Relaxed point defects in Er3WN3 (P4/nmm)

Each is one defect in a periodic cell, named by the atoms that it adds and removes. Nearby atoms may have rearranged, and its site needn't be the most stable one. Unless it was free, the lattice is the bulk crystal's, which may come from another functional.

O in place of one N atom (Er48N47OW16), relaxed in r2SCAN:
112
Lattice="6.8061 6.8061 0 -6.8061 6.8061 0 0 0 17.3054" pbc="T T T"
Er 0.851 0.851 1.243
N -0.843 2.544 1.186
N 2.544 2.544 1.186
Er -2.552 4.254 1.212
Er 0.851 4.254 1.203
Er 4.254 4.254 1.212
N -4.262 5.963 1.186
N -0.852 5.954 1.202
N 2.553 5.954 1.202
N 5.963 5.963 1.186
Er -2.552 7.657 1.203
Er 0.851 7.657 1.204
Er 4.253 7.657 1.203
N -0.852 9.359 1.202
N 2.553 9.359 1.202
Er 0.851 11.059 1.203
N 0.851 0.851 3.592
Er -0.853 2.555 3.599
Er 2.555 2.555 3.599
N -2.552 4.254 3.61
N 0.851 4.253 3.615
N 4.254 4.254 3.61
Er -4.251 5.953 3.599
Er -0.85 5.956 3.593
Er 2.551 5.956 3.593
Er 5.953 5.953 3.599
N -2.554 7.657 3.615
N 0.851 7.657 3.618
N 4.255 7.657 3.615
Er -0.85 9.357 3.593
Er 2.551 9.357 3.593
N 0.851 11.061 3.615
Er 0.851 0.851 5.979
N -0.85 2.552 6.006
N 2.552 2.552 6.006
Er -2.552 4.254 5.982
Er 0.851 4.254 5.981
Er 4.254 4.254 5.982
N -4.255 5.956 6.006
N -0.851 5.955 6.011
N 2.552 5.955 6.011
N 5.956 5.956 6.006
Er -2.552 7.657 5.981
Er 0.851 7.657 5.981
Er 4.254 7.657 5.981
N -0.851 9.359 6.011
N 2.552 9.359 6.011
Er 0.851 11.06 5.981
W -0.849 2.551 8.093
W 2.551 2.551 8.093
W -4.255 5.957 8.093
W -0.851 5.955 8.095
W 2.553 5.955 8.095
W 5.957 5.957 8.093
W -0.851 9.359 8.095
W 2.553 9.359 8.095
W 0.851 0.851 9.218
W -2.552 4.254 9.212
W 0.851 4.252 9.211
W 4.254 4.254 9.212
W -2.554 7.657 9.211
W 0.851 7.657 9.21
W 4.255 7.657 9.211
W 0.851 11.061 9.211
N 0.851 0.851 11.323
Er -0.851 2.553 11.319
Er 2.553 2.553 11.319
N -2.552 4.254 11.303
N 0.851 4.253 11.296
N 4.254 4.254 11.303
Er -4.253 5.955 11.319
Er -0.851 5.955 11.324
Er 2.552 5.955 11.324
Er 5.955 5.955 11.319
N -2.553 7.657 11.296
N 0.851 7.657 11.295
N 4.254 7.657 11.296
Er -0.851 9.358 11.324
Er 2.552 9.358 11.324
N 0.851 11.06 11.296
Er 0.851 0.851 13.673
N -0.843 2.545 13.707
N 2.545 2.545 13.707
Er -2.552 4.254 13.7
Er 0.851 4.254 13.711
Er 4.254 4.254 13.7
N -4.261 5.963 13.707
N -0.851 5.955 13.691
N 2.553 5.955 13.691
N 5.963 5.963 13.707
Er -2.552 7.657 13.711
Er 0.851 7.657 13.709
Er 4.254 7.657 13.711
N -0.851 9.359 13.691
N 2.553 9.359 13.691
Er 0.851 11.06 13.711
O 0.851 0.851 16.099
Er -0.88 2.581 16.106
Er 2.581 2.581 16.106
N 0.851 4.237 16.1
N -2.552 4.254 16.102
N 4.254 4.254 16.102
Er -4.225 5.926 16.106
Er 5.926 5.926 16.106
Er -0.846 5.96 16.106
Er 2.547 5.96 16.106
N -2.569 7.657 16.1
N 0.851 7.657 16.101
N 4.271 7.657 16.1
Er -0.846 9.353 16.106
Er 2.547 9.353 16.106
N 0.851 11.077 16.1
